Relaxed structures from a DFT study of anatase TiO2 with 1 N for O and 1 interstitial H in 8 formula units; lowest arrangement found, stress-free

They can include metastable forms, forms that only their symmetry keeps from distorting, and reference structures, such as a clean host or a free molecule. Many lattices were held, and may come from another functional. Learned potentials proposed many of the starting structures, and made any amorphous part.

A crystal, started in the anatase structure (Ti8HNO15), relaxed in PBEsol with the lattice free:
{"group": "Cm", "cell": {"a": 7.524, "b": 7.572, "c": 9.577, "beta": 90.49}, "sites": [["H", "2a", 0.0522, 0.5, 0.4635], ["N", "2a", 0.1904, 0.5, 0.4622], ["O", "2a", 0.0021, 0.5, 0.7917], ["O", "2a", 0.0034, 0.5, 0.2052], ["O", "2a", 0.004, 0, 0.2119], ["O", "2a", 0.2507, 0, 0.0434], ["O", "2a", 0.2517, 0.5, 0.0439], ["O", "2a", 0.2671, 0, 0.4583], ["O", "2a", 0.4923, 0.5, 0.7979], ["O", "4b", 0.0007, 0.2504, 0.9593], ["O", "4b", 0.247, 0.2434, 0.7111], ["O", "4b", 0.2631, 0.2499, 0.2948], ["O", "4b", 0.4933, 0.2781, 0.5453], ["Ti", "2a", 0.0005, 0, 0.0023], ["Ti", "2a", 0.0014, 0.5, 0.0005], ["Ti", "2a", 0.254, 0.5, 0.2521], ["Ti", "2a", 0.2552, 0, 0.2514], ["Ti", "4b", 0.2513, 0.2493, 0.5036], ["Ti", "4b", 0.4973, 0.2516, 0.7541]]}

A crystal, started in the anatase structure (Ti8HNO15), relaxed in r2SCAN+rVV10 with the lattice free:
{"group": "Cm", "cell": {"a": 7.534, "b": 7.587, "c": 9.552, "beta": 90.42}, "sites": [["H", "2a", 0.0571, 0.5, 0.4648], ["N", "2a", 0.1933, 0.5, 0.4637], ["O", "2a", 0.0027, 0.5, 0.2055], ["O", "2a", 0.003, 0, 0.2125], ["O", "2a", 0.0036, 0.5, 0.7911], ["O", "2a", 0.2502, 0, 0.0426], ["O", "2a", 0.2513, 0.5, 0.0431], ["O", "2a", 0.2684, 0, 0.4584], ["O", "2a", 0.4911, 0.5, 0.7975], ["O", "4b", 0.0003, 0.2504, 0.9598], ["O", "4b", 0.2471, 0.2418, 0.7116], ["O", "4b", 0.2607, 0.2497, 0.294], ["O", "4b", 0.4936, 0.2782, 0.5449], ["Ti", "2a", 0.0013, 0.5, 0.0001], ["Ti", "2a", 0.2529, 0.5, 0.252], ["Ti", "2a", 0.2544, 0, 0.251], ["Ti", "2a", 0.5, 0.5, 0.0022], ["Ti", "4b", 0.2514, 0.2485, 0.5037], ["Ti", "4b", 0.4974, 0.2518, 0.7541]]}

A crystal, started in the anatase structure (Ti8HNO15), relaxed in LDA with the lattice free:
{"group": "Cm", "cell": {"a": 7.464, "b": 7.511, "c": 9.489, "beta": 90.46}, "sites": [["H", "2a", 0.0473, 0.5, 0.4641], ["N", "2a", 0.187, 0.5, 0.4622], ["O", "2a", 0.0023, 0.5, 0.7911], ["O", "2a", 0.0036, 0.5, 0.2053], ["O", "2a", 0.0043, 0, 0.2125], ["O", "2a", 0.2511, 0, 0.0431], ["O", "2a", 0.252, 0.5, 0.0438], ["O", "2a", 0.2715, 0, 0.4589], ["O", "2a", 0.4922, 0.5, 0.7976], ["O", "4b", 0.0013, 0.2503, 0.9597], ["O", "4b", 0.2473, 0.2434, 0.7112], ["O", "4b", 0.2636, 0.2499, 0.2946], ["O", "4b", 0.4938, 0.2805, 0.5449], ["Ti", "2a", 0.0008, 0, 0.0025], ["Ti", "2a", 0.0017, 0.5, 0.0001], ["Ti", "2a", 0.2535, 0.5, 0.2524], ["Ti", "2a", 0.2554, 0, 0.2514], ["Ti", "4b", 0.2503, 0.2496, 0.5036], ["Ti", "4b", 0.4978, 0.2519, 0.7538]]}
